Relaxed structures: amorphous Co80Zr15P5

A learned potential made each cell by melting and quenching, and DFT then relaxed it at 0 K.

A cell of the glass, with its volume free (Co79P5Zr15), relaxed in r2SCAN:
99
Lattice="10.7701 0 0 0 10.7701 0 0 0 10.7701" pbc="T T T"
P 1.133 7.243 0.126
Co 9.57 10.153 0.231
Co 0.346 2.59 0.3
Co 9.831 7.712 0.644
Co 9.19 3.684 0.778
Co 0.342 5.216 0.751
Co 2.84 6.291 0.826
Co 7.201 2.441 0.856
Co 7.323 0.114 0.961
Zr 4.628 1.27 1.004
Co 7.146 4.867 1.045
Zr 7.065 7.926 0.955
Co 4.998 5.687 1.152
Co 0.96 9.304 1.161
Co 4.547 8.033 1.674
Co 3.223 9.889 1.7
Co 9.375 1.451 1.81
Zr 2.742 3.909 1.794
Zr 1.38 1.005 2.174
Co 5.528 3.491 2.275
Co 0.86 7.252 2.344
Zr 9.182 5.978 2.515
Co 5.731 9.969 2.51
Co 10.578 3.364 2.766
Zr 9.444 9.499 2.833
Co 8.022 3.69 2.899
Co 6.27 5.798 3.108
P 0.963 5.233 3.247
Zr 7.215 1.316 3.287
Co 1.323 9.392 3.512
Zr 3.18 6.847 3.609
Co 7.811 7.849 3.78
Co 5.559 7.847 3.937
Co 3.786 9.668 3.921
Co 10.315 0.922 4.039
P 4.344 4.369 3.956
Zr 4.131 1.634 4.196
Co 1.179 2.665 4.6
Co 6.442 3.829 4.62
Zr 0.189 7.238 4.942
Co 1.871 0.422 5.04
Co 10.596 4.793 5.087
Co 2.363 4.635 5.154
Zr 8.988 2.957 5.347
Zr 6.297 10.054 5.324
Zr 7.952 5.909 5.389
Co 4.993 5.854 5.516
P 8.763 8.763 5.513
Co 2.273 8.939 5.637
Co 0.025 9.79 5.674
Co 8.73 0.369 5.765
Co 6.503 1.908 5.759
Co 4.455 8.293 5.939
Co 4.387 3.423 6.025
Co 0.249 1.32 6.429
Co 3.766 10.591 6.44
Co 2.816 6.752 6.47
Co 6.457 7.518 6.594
Co 2.618 2.062 6.784
Co 0.702 3.568 6.974
Co 0.861 5.779 7.247
Co 9.678 7.669 7.304
Co 4.947 1.567 7.378
Co 9.401 4.946 7.41
Co 7.784 9.229 7.444
Co 3.032 4.629 7.525
Co 1.144 8.195 7.476
Zr 6.224 4.121 7.594
Co 7.455 1.086 7.692
Co 1.694 10.48 7.654
Co 9.342 2.468 7.884
Co 4.752 6.537 7.897
Co 3.611 8.763 8.11
Co 5.558 10.169 8.068
Co 7.816 6.433 8.252
Zr 9.875 10.579 8.268
Co 1.038 2 8.69
Co 3.867 2.849 9.046
Co 2.373 6.8 9.021
Co 6.313 8.137 9.022
Co 3.505 0.419 9.083
Co 10.609 6.444 9.198
Co 10.226 4.002 9.408
Co 7.832 3.68 9.54
Co 8.779 8.252 9.456
Co 0.45 8.823 9.539
Co 6.144 1.493 9.588
Co 1.752 4.396 9.593
Co 7.442 10.21 9.597
Co 3.986 5.137 9.71
Co 6.289 5.829 9.852
Co 8.943 1.608 10.145
Co 1.215 0.21 10.243
Co 4.464 7.432 10.177
Co 2.774 9.108 10.276
Co 8.729 5.818 10.409
Co 5.185 9.743 10.517
P 2.428 2.144 10.585
Co 5.515 3.658 10.553

A cell of the glass, with its volume free (Co81P5Zr15), relaxed in r2SCAN:
101
Lattice="10.7996 0 0 0 10.7996 0 0 0 10.7996" pbc="T T T"
P 0.781 0.386 0.045
Co 6.931 3.206 0.037
Co 7.163 5.53 0.298
P 8.503 7.351 0.4
Co 0.781 5 0.501
Co 0.814 9.097 0.583
P 5.84 1.168 0.698
Zr 6.758 9.379 0.69
Co 4.84 4.37 0.908
Co 9.403 0.043 1.052
Zr 2.176 2.563 1.112
Zr 9.61 2.746 1.076
Co 4.539 8.345 1.228
Co 2.833 5.103 1.727
Co 9.552 5.701 1.752
Co 5.581 6.325 2.027
Co 1.141 6.863 2.084
Co 0.83 0.394 2.18
Co 7.404 1.53 2.292
Co 7.201 4.342 2.282
Co 4.939 10.706 2.332
Co 5.011 2.549 2.445
Co 7.72 7.119 2.541
Zr 9.976 8.691 2.577
Zr 2.543 9.32 2.56
Co 0.466 4.454 2.761
Co 3.585 6.96 2.92
Co 9.613 0.743 3.249
Co 3.006 1.142 3.248
Co 7.701 10.098 3.241
Co 0.633 2.224 3.544
Co 2.637 3.485 3.549
Co 9.065 3.079 3.64
Co 4.649 4.744 3.622
Zr 5.698 8.552 3.793
Co 8.755 5.403 4.036
Co 2.093 5.661 4.066
Co 10.722 6.581 4.106
Co 5.815 0.754 4.228
Co 6.677 3.269 4.207
Co 6.515 5.987 4.387
Co 1.877 7.992 4.487
Co 0.948 10.598 4.614
Co 7.954 1.311 4.805
Co 4.358 2.564 4.821
Co 8.312 7.857 4.751
Co 9.272 10.127 5.109
Co 2.006 2.118 5.445
Zr 0.103 4.198 5.438
Zr 3.657 10.592 5.399
Co 10.235 1.493 5.487
Co 10.757 8.501 5.558
Zr 3.899 6.916 5.668
Co 6.965 9.765 5.737
Co 2.973 4.303 5.794
Co 6.182 2.048 6.194
P 8.12 5.277 6.233
Co 9.749 6.62 6.333
Co 8.379 3.122 6.434
Zr 5.649 4.551 6.513
Co 1.462 6.386 6.572
Co 1.897 9.147 6.663
Co 6.985 7.142 6.801
Co 5.021 8.783 6.933
Co 5.57 0.224 7.146
Co 8.815 8.707 7.086
Co 1.655 0.758 7.189
Co 10.578 10.315 7.192
Zr 8.247 0.69 7.501
Co 10.655 2.313 7.542
Co 1.637 3.842 7.672
Zr 3.854 2.319 7.772
Co 9.919 4.624 7.858
Co 3.382 5.435 8.006
Co 2.993 7.799 8.122
Co 0.385 7.924 8.07
P 5.212 6.766 8.19
Co 3.525 10.331 8.157
Co 6.939 9.323 8.331
Co 6.478 2.59 8.512
Co 7.468 4.924 8.586
Co 9.201 6.751 8.623
Co 0.96 5.794 8.923
Co 1.376 9.911 9.002
Co 8.75 2.954 9.09
Co 5.737 0.369 9.346
Co 5.203 4.498 9.332
Co 10.14 1.084 9.429
Co 1.908 1.685 9.368
Co 7.072 7.319 9.436
Co 4.82 8.724 9.473
Co 0.371 3.441 9.668
Zr 9.452 9.362 9.662
Co 2.778 4.224 9.939
Co 9.341 4.99 10.23
Co 7.844 1.001 10.305
Co 4.476 2.457 10.359
Co 5.09 6.552 10.533
Zr 2.535 7.3 10.622
Co 10.632 7.085 10.706
Zr 3.56 10.641 10.777

A cell of the glass, with its volume free (Co79P5Zr15), relaxed in r2SCAN:
99
Lattice="10.762 0 0 0 10.762 0 0 0 10.762" pbc="T T T"
Co 3.847 0.265 0.01
Co 1.657 1.323 0.065
Zr 7.926 6.042 0.236
Co 4.075 8.711 0.288
Co 7.906 0.695 0.367
Co 7.126 3.351 0.443
Co 7.933 8.944 0.366
Zr 10.564 10.11 0.437
Co 5.297 4.859 0.499
Co 5.735 1.436 0.768
P 3.947 6.494 0.758
Co 5.957 9.848 1.187
Co 3.562 2.643 1.402
Co 2.31 9.697 1.486
Co 5.863 7.343 1.589
Zr 1.153 3.711 1.893
Co 10.323 6.135 1.915
Co 9.066 4.208 1.997
Co 10.079 1.247 2.096
Co 9.263 8.243 2.225
Co 7.833 2.157 2.29
Co 3.932 0.544 2.369
Co 1.635 1.009 2.438
Co 3.814 4.792 2.401
Co 6.629 4.813 2.433
Co 8.348 10.39 2.352
Co 0.865 8.057 2.537
Co 3.261 7.369 2.74
Co 5.516 2.694 2.753
Co 6.182 0.446 3.133
Co 8.067 6.487 3.121
Co 4.714 9.143 3.091
Co 6.983 8.715 3.184
Co 1.448 5.86 3.31
Co 10.594 9.977 3.384
Co 10.212 2.783 3.655
Co 5.657 6.615 3.802
Co 2.305 9.525 3.863
Co 3.412 2.797 3.989
Co 7.863 3.641 4.18
Co 9.966 5.017 4.168
Co 5.495 4.286 4.419
Co 10.218 7.275 4.383
Co 3.528 5.6 4.54
Co 3.912 0.245 4.642
Zr 8.34 1.082 4.711
Co 8.811 9.171 4.705
Zr 1.065 0.998 4.945
Co 1.841 7.364 4.955
Co 6.308 10.03 5.145
Co 5.584 1.875 5.203
Co 7.634 5.672 5.234
Co 6.924 7.804 5.458
Zr 1.415 4.105 5.558
Zr 4.123 8.243 5.626
Co 0.389 9.059 5.638
Co 9.942 2.845 5.878
Co 5.412 5.995 6.221
Co 4.172 3.859 6.347
Co 3.166 1.758 6.378
Co 9.815 0.09 6.594
Co 9.339 4.998 6.593
Co 0.392 6.512 6.629
Co 9.01 7.488 6.58
Co 2.861 5.87 6.726
Zr 6.916 3.662 6.833
Co 2.301 10.077 6.781
Co 4.741 10.528 6.809
Co 7.209 0.774 7.044
P 7.901 9.489 6.989
P 5.285 1.751 7.499
Co 2.142 7.885 7.642
Co 6.003 8.221 7.587
Co 9.064 2.168 7.791
Co 7.266 6.21 7.92
Co 2.567 3.663 8.05
Zr 0.832 1.371 8.153
Co 10.741 4.008 8.168
Zr 10.637 8.909 8.29
Co 3.404 0.774 8.534
Co 1.465 5.749 8.618
Co 3.914 8.992 8.587
Zr 4.371 6.164 8.728
Co 9.75 6.311 8.68
Co 8.166 8.244 8.923
Co 8.759 0.123 8.996
Co 8.572 4.266 8.976
Co 7.089 2.165 9.181
Zr 6.091 10.425 9.262
P 6.439 4.534 9.351
Co 2.015 9.89 9.633
Zr 4.396 2.854 9.696
P 1.358 3.384 9.927
Co 6.042 7.864 9.996
Co 10.677 5.095 10.537
Zr 9.658 2.529 10.555
Co 2.788 4.808 10.68
Zr 1.657 7.369 10.688
Co 9.891 7.562 10.722

A cell of the glass, with its volume free (Co81P5Zr15), relaxed in r2SCAN:
101
Lattice="10.8104 0 0 0 10.8104 0 0 0 10.8104" pbc="T T T"
Co 1.344 8.207 0.074
Co 9.958 10.513 0.118
Co 8.029 3.432 0.251
P 6.166 2.067 0.459
Co 9.096 5.97 0.456
Zr 7.405 8.2 0.65
Co 3.636 8.17 0.904
Zr 5.034 10.448 0.918
Co 3.677 2.192 0.952
Co 5.046 6.265 1.103
Co 9.917 1.906 1.152
Zr 1.693 10.539 1.157
Co 5.678 3.951 1.627
Co 3.296 4.67 1.665
Zr 0.868 5.964 1.679
Co 10.013 8.585 1.77
Zr 7.968 0.321 1.927
Co 9.522 4.314 2.067
Co 7.296 5.602 2.252
Zr 1.3 2.65 2.385
Co 7.756 2.948 2.475
Co 5.732 7.886 2.61
Co 5.752 1.718 2.656
Co 1.355 8.426 2.695
Co 10.428 10.74 2.799
Co 3.641 0.753 3.001
Co 9.357 6.661 3.009
Co 3.172 6.886 2.999
Co 3.698 9.195 2.964
Co 3.963 3.101 3.209
Co 7.857 8.588 3.378
Co 4.887 5.507 3.516
Co 9.647 2.187 3.593
Co 5.974 10.266 3.647
Co 1.811 10.428 3.853
Co 6.188 3.73 4.024
Co 2.291 4.593 3.992
Co 10.703 4.674 3.969
Co 10.408 8.839 4.29
Co 8.461 4.323 4.384
Co 7.199 6.419 4.432
Co 0.996 6.744 4.375
Co 7.39 1.616 4.467
Co 8.743 10.675 4.65
Co 0.234 0.738 4.938
Co 5.01 1.617 4.926
Co 2.555 1.735 4.96
Co 2.411 8.368 4.965
Zr 5.092 7.957 5.054
Co 3.83 10.295 5.104
Co 0.61 3.003 5.256
Co 9.674 6.449 5.308
Co 4.139 3.791 5.381
Co 3.215 6.108 5.522
Co 5.661 5.377 5.95
Co 9.389 1.921 5.977
Co 5.994 10.52 6.041
Co 1.033 5.23 6.147
Zr 8.083 8.673 6.105
Co 1.529 10.081 6.215
Zr 7.212 3.27 6.536
Co 9.815 4.12 6.629
Co 8.012 5.757 6.64
Co 10.703 8.224 6.578
Co 2.372 3.463 6.732
Co 10.014 10.502 6.796
Co 1.886 7.329 7.125
Co 7.876 0.53 7.257
Co 0.847 1.575 7.26
Co 6.17 7.364 7.276
Co 3.794 8.711 7.271
Zr 3.439 0.673 7.364
Co 4.734 3.325 7.6
Co 10.422 6.172 7.647
P 5.895 1.349 7.669
Co 4.182 6.128 7.674
Co 6.33 5.181 8.316
Co 2.21 5.255 8.431
Co 0.461 3.78 8.482
Zr 6.084 9.641 8.66
Zr 8.219 7.108 8.834
Co 8.943 9.708 8.844
Zr 0.89 9.851 8.798
Co 2.657 2.766 8.886
Co 8.816 4.539 8.868
Zr 9.456 1.761 8.978
Co 6.87 2.892 9.112
P 2.778 7.705 9.135
Co 4.933 1.371 9.592
Co 5.147 7.278 9.631
Co 3.542 9.654 9.714
Co 0.248 6.138 9.83
P 2.894 0.873 10.032
Zr 4.556 4.23 10.033
Co 7.401 0.55 10.166
Co 0.88 1.793 10.195
P 10.005 8.239 10.375
Co 6.893 5.426 10.589
Co 10.367 3.939 10.711
Co 1.831 4.059 10.664
Co 2.833 6.189 10.673
